Relaxed structures: Pm-3m TaIr3(111) on Fd-3m ScNi2(111)

3 cells of TaIr3(111) on 4 of ScNi2(111), with [11-2] along [10-1]; the film is strained by +1.6% and +1.6% in the plane and −0.5% along its normal. The learned potential PET-MAD placed the film on the substrate, for up to three pairs of terminations. DFT then relaxed up to 6 Å on each side of the interface, with the rest of the substrate held and the rest of the film rigid, and the same atoms of each slab alone.

The interface (54 Ir, 48 Ni, 24 Sc and 18 Ta atoms), relaxed in r2SCAN+rVV10:
144
Lattice="9.67 0 0 -4.835 8.3745 0 0 0 38.4" pbc="T T F"
Sc 2.419 4.183 7.494
Sc 7.254 4.183 7.494
Sc 0.002 8.37 7.494
Sc 4.837 8.37 7.494
Ni 0.003 2.789 7.984
Ni 4.838 2.789 7.984
Ni -2.415 6.976 7.984
Ni 2.42 6.976 7.984
Sc 2.422 1.393 8.56
Sc 7.257 1.393 8.56
Sc 0.004 5.581 8.56
Sc 4.839 5.581 8.56
Ni 0.001 1.389 9.931
Ni 4.835 1.389 9.931
Ni -1.213 3.49 9.931
Ni 1.21 3.489 9.93
Ni 3.622 3.49 9.931
Ni 6.045 3.489 9.93
Ni -2.417 5.576 9.931
Ni 2.418 5.576 9.931
Ni -3.631 7.678 9.931
Ni -1.207 7.676 9.93
Ni 1.204 7.678 9.931
Ni 3.628 7.676 9.93
Sc 2.417 1.396 11.474
Sc 7.252 1.396 11.474
Sc 0 5.583 11.474
Sc 4.835 5.583 11.474
Ni -0.001 0.001 11.91
Ni 4.834 0.001 11.91
Ni -2.418 4.188 11.91
Ni 2.417 4.188 11.91
Sc 0 2.792 12.411
Sc 4.835 2.792 12.411
Sc -2.418 6.979 12.411
Sc 2.418 6.979 12.411
Ni 1.202 0.696 13.88
Ni 3.633 0.697 13.88
Ni 6.038 0.696 13.878
Ni 8.467 0.693 13.878
Ni 2.425 2.793 13.878
Ni 7.259 2.801 13.878
Ni -1.209 4.882 13.879
Ni 1.211 4.884 13.877
Ni 3.628 4.886 13.874
Ni 6.054 4.882 13.882
Ni 0.004 6.988 13.879
Ni 4.833 6.984 13.879
Sc -0.015 2.772 15.366
Sc 4.874 2.779 15.367
Sc -2.411 6.979 15.374
Sc 2.421 7.008 15.366
Ni 2.408 1.394 15.813
Ni 7.26 1.394 15.813
Ni 0.008 5.595 15.812
Ni 4.844 5.579 15.812
Sc 2.424 4.186 16.515
Sc 4.832 0.005 16.685
Sc -2.404 4.199 16.684
Sc -4.827 8.364 16.685
Ni 3.619 2.143 17.724
Ni 0.052 4.179 17.724
Ni 3.592 6.248 17.728
Ni 2.398 0.017 17.788
Ni -1.176 2.079 17.767
Ni 1.224 2.121 17.793
Ni 6.048 2.137 17.77
Ni 4.812 4.189 17.788
Ni 6.049 6.25 17.788
Ni -1.182 6.307 17.787
Ni 1.226 6.26 17.786
Ni 2.391 8.362 17.771
Ir 0.009 0 19.694
Ir 7.243 4.189 19.705
Ir -0.008 8.358 19.706
Ta 2.419 4.188 19.797
Ir 2.43 1.422 19.887
Ta 7.25 1.396 19.916
Ir 0.009 2.82 19.865
Ir 4.807 2.783 19.869
Ir 0.008 5.558 19.888
Ir 4.805 5.582 19.888
Ta -2.421 6.978 19.921
Ir 2.435 6.956 19.869
Ta 0.797 1.377 21.982
Ir 5.634 1.386 22.046
Ir 3.212 2.812 22.048
Ir 8.05 2.796 22.047
Ir 0.827 4.183 22.048
Ta 5.657 4.189 21.983
Ta 0.792 6.99 21.983
Ir 3.232 8.371 22.045
Ir -1.617 5.575 22.057
Ir 3.207 5.562 22.051
Ir 5.631 6.982 22.057
Ir -1.604 8.37 22.055
Ir 1.614 0.003 24.267
Ta 4.023 1.395 24.299
Ir 8.859 1.4 24.266
Ir 1.605 2.78 24.271
Ir 6.435 2.781 24.267
Ta -0.807 4.181 24.299
Ir 4.029 4.181 24.273
Ir 1.605 5.58 24.272
Ir 6.433 5.578 24.268
Ir -0.807 6.964 24.269
Ta 4.022 6.973 24.3
Ir 1.615 8.364 24.265
Ir 2.412 1.388 26.494
Ta 7.247 1.388 26.492
Ir -0.006 2.786 26.494
Ir 4.83 2.784 26.491
Ta 2.412 4.18 26.492
Ir 7.247 4.18 26.494
Ir -0.005 5.576 26.491
Ir 4.83 5.577 26.494
Ta -2.423 6.971 26.492
Ir 2.412 6.971 26.494
Ir -0.006 8.369 26.494
Ir 4.83 8.367 26.491
Ir 5.635 1.387 28.733
Ir 3.22 2.781 28.733
Ir 8.055 2.784 28.732
Ir 0.8 4.179 28.733
Ir -1.615 5.573 28.733
Ir 3.22 5.575 28.732
Ir 5.635 6.97 28.733
Ir -1.615 8.367 28.732
Ir 3.22 8.364 28.733
Ta 0.797 1.389 28.797
Ta 5.632 4.18 28.797
Ta 0.797 6.972 28.797
Ir 1.596 0.013 30.912
Ir -0.781 1.384 30.913
Ta 4.027 1.383 30.863
Ir 1.598 2.757 30.912
Ir 6.431 2.804 30.912
Ta -0.808 4.175 30.863
Ir 4.053 4.176 30.913
Ir 6.433 5.549 30.912
Ir 1.596 5.596 30.912
Ir -0.782 6.967 30.913
Ta 4.027 6.966 30.863
Ir 1.598 8.34 30.912

The strained slab of Pm-3m TaIr3(111) alone (54 Ir and 18 Ta atoms), relaxed in r2SCAN+rVV10:
72
Lattice="9.67 0 0 -4.835 8.3745 0 0 0 25.6" pbc="T T F"
Ir 0.026 0.045 7.298
Ir 2.379 1.403 7.294
Ta 7.257 1.404 7.311
Ir 0.025 2.762 7.294
Ir 4.861 2.836 7.298
Ta 2.422 4.195 7.311
Ir 7.214 4.195 7.294
Ir 0.026 5.628 7.298
Ir 4.86 5.554 7.294
Ta -2.413 6.987 7.311
Ir 2.379 6.986 7.294
Ir 0.025 8.345 7.294
Ta 0.811 1.407 9.397
Ta 5.646 4.198 9.397
Ta 0.811 6.99 9.397
Ir 8.054 0.016 9.455
Ir 5.656 1.4 9.455
Ir 3.219 2.807 9.455
Ir 8.054 2.784 9.458
Ir 0.821 4.191 9.455
Ir -1.616 5.598 9.455
Ir 3.219 5.575 9.458
Ir -4.014 6.983 9.455
Ir -1.617 8.367 9.458
Ir 6.447 0.002 11.687
Ta 4.03 1.4 11.711
Ir 8.862 1.394 11.685
Ir 1.612 2.793 11.687
Ir 6.446 2.789 11.685
Ta -0.805 4.191 11.711
Ir 4.027 4.186 11.685
Ir -3.223 5.585 11.687
Ir 1.611 5.581 11.685
Ir -0.808 6.977 11.685
Ta 4.03 6.983 11.711
Ir -3.224 8.372 11.685
Ir 0 0 13.907
Ir 4.835 0.002 13.91
Ir 2.417 1.396 13.91
Ta 7.252 1.396 13.908
Ir 0 2.794 13.91
Ir 4.835 2.792 13.907
Ir -2.418 4.187 13.91
Ta 2.417 4.187 13.908
Ir 0 5.583 13.907
Ir 4.835 5.585 13.91
Ta -2.418 6.979 13.908
Ir 2.417 6.979 13.91
Ir 3.226 0 16.148
Ir 5.64 1.395 16.149
Ir -1.609 2.791 16.148
Ir 3.225 2.789 16.149
Ir 0.805 4.186 16.149
Ir -1.61 5.58 16.149
Ir 3.226 5.583 16.148
Ir 5.64 6.978 16.149
Ir 3.225 8.372 16.149
Ta 0.802 1.397 16.213
Ta 5.637 4.188 16.213
Ta 0.802 6.98 16.213
Ir 1.601 0.021 18.328
Ir -0.776 1.392 18.329
Ta 4.032 1.391 18.279
Ir 1.603 2.765 18.328
Ir 6.436 2.812 18.328
Ta -0.803 4.183 18.279
Ir 4.059 4.183 18.329
Ir 1.601 5.604 18.328
Ir 6.438 5.556 18.328
Ir -0.776 6.975 18.329
Ta 4.032 6.974 18.279
Ir 1.603 8.348 18.328

The interface (54 Ir, 48 Ni, 24 Sc and 18 Ta atoms), relaxed in r2SCAN+rVV10:
144
Lattice="9.67 0 0 -4.835 8.3745 0 0 0 38.4" pbc="T T F"
Ni 2.416 0.017 7.663
Ni 7.251 0.017 7.663
Ni 1.224 2.081 7.663
Ni 3.608 2.082 7.663
Ni 6.059 2.081 7.663
Ni 8.443 2.082 7.663
Ni -0.002 4.204 7.663
Ni 4.833 4.204 7.663
Ni -1.194 6.269 7.663
Ni 1.191 6.269 7.663
Ni 3.641 6.269 7.663
Ni 6.026 6.269 7.663
Sc 2.416 4.185 8.787
Sc 7.251 4.185 8.787
Sc -0.001 8.372 8.787
Sc 4.834 8.372 8.787
Ni -0.001 2.79 9.538
Ni 4.834 2.79 9.538
Ni -2.418 6.978 9.538
Ni 2.417 6.978 9.538
Sc 2.417 1.394 9.961
Sc 7.252 1.394 9.961
Sc 0 5.581 9.961
Sc 4.835 5.581 9.961
Ni 0.002 1.39 11.466
Ni 4.837 1.39 11.466
Ni -1.212 3.491 11.467
Ni 1.214 3.492 11.464
Ni 3.624 3.491 11.467
Ni 6.049 3.492 11.464
Ni -2.416 5.577 11.466
Ni 2.419 5.577 11.466
Ni -3.629 7.679 11.467
Ni -1.203 7.679 11.464
Ni 1.206 7.679 11.467
Ni 3.632 7.679 11.464
Sc 2.394 1.406 12.916
Sc 7.272 1.414 12.914
Sc 0 5.562 12.914
Sc 4.832 5.585 12.909
Ni 4.834 0.004 13.426
Ni 9.665 0.006 13.412
Ni -2.414 4.19 13.412
Ni 2.413 4.185 13.411
Sc 4.832 2.789 13.927
Sc -2.42 6.99 13.926
Sc 2.4 6.987 13.928
Sc -0.004 2.797 14.079
Ni 8.4 0.706 15.347
Ni 2.438 2.748 15.349
Ni -1.184 4.933 15.347
Ni 3.647 4.9 15.348
Ni 6.019 4.912 15.349
Ni 4.822 6.955 15.348
Ni 1.202 0.714 15.377
Ni 3.594 0.692 15.382
Ni 6.04 0.733 15.381
Ni 7.257 2.793 15.38
Ni 1.197 4.883 15.38
Ni 0.018 6.964 15.384
Sc 4.915 2.771 16.929
Sc 2.367 6.925 16.935
Sc -2.435 7.056 16.929
Sc 0.001 2.795 17.311
Ni 2.358 1.305 17.465
Ni 7.2 1.489 17.462
Sc 2.536 4.065 17.481
Sc -2.368 4.353 17.483
Ni 0.107 5.584 17.466
Ni 4.835 5.585 17.477
Sc 4.674 8.338 17.477
Sc 4.833 0.002 17.647
Ir 8.851 1.391 19.633
Ir 3.995 1.476 19.616
Ir 1.621 2.788 19.637
Ir -0.808 4.2 19.639
Ir 4.085 4.206 19.625
Ir 6.402 5.625 19.628
Ir -0.858 6.91 19.615
Ir 4.011 6.92 19.627
Ir 1.695 8.367 19.615
Ta 1.68 0.046 19.742
Ta 6.449 2.716 19.743
Ta 1.541 5.628 19.743
Ta 4.834 0.002 21.751
Ta -0.003 2.792 21.784
Ta 4.834 5.584 21.837
Ir 0.002 -0.001 21.856
Ir 2.42 1.392 21.898
Ir 7.245 1.398 21.897
Ir 4.832 2.789 21.879
Ir 2.42 4.194 21.858
Ir 7.248 4.189 21.863
Ir 0.003 5.591 21.896
Ir -2.413 6.984 21.878
Ir 2.41 6.987 21.881
Ir 0.8 1.397 24.094
Ir 5.634 1.393 24.096
Ir -1.611 2.793 24.095
Ta 3.22 2.795 24.132
Ir 0.803 4.182 24.091
Ir 5.637 4.192 24.095
Ta -1.618 5.581 24.132
Ir 3.226 5.582 24.095
Ir 0.803 6.982 24.098
Ir 5.634 6.974 24.092
Ir -1.611 8.373 24.098
Ta 3.223 8.372 24.132
Ir 4.025 1.395 26.319
Ir 8.861 1.393 26.316
Ir 1.607 2.789 26.319
Ta 6.443 2.789 26.317
Ir -0.81 4.187 26.319
Ir 4.026 4.185 26.316
Ta 1.608 5.58 26.317
Ir 6.442 5.58 26.319
Ir -0.809 6.976 26.316
Ir 4.025 6.978 26.319
Ta -3.228 8.372 26.317
Ir 1.607 8.372 26.319
Ir 2.416 1.393 28.557
Ir 7.25 1.39 28.558
Ta -0.007 2.79 28.622
Ir 4.83 2.788 28.558
Ir 2.415 4.182 28.558
Ir 7.251 4.184 28.557
Ir -0.005 5.58 28.558
Ta 4.828 5.581 28.622
Ir -2.42 6.973 28.558
Ir 2.416 6.976 28.557
Ta -0.007 8.373 28.622
Ir 4.83 8.371 28.558
Ir 0.792 1.414 30.737
Ir 5.628 1.367 30.737
Ir -1.586 2.785 30.738
Ta 3.223 2.784 30.688
Ir 0.793 4.158 30.737
Ir 5.627 4.205 30.737
Ta -1.613 5.575 30.688
Ir 3.249 5.577 30.738
Ir 5.628 6.949 30.737
Ir 0.792 6.997 30.737
Ir -1.586 8.368 30.738
Ta 3.222 8.367 30.688
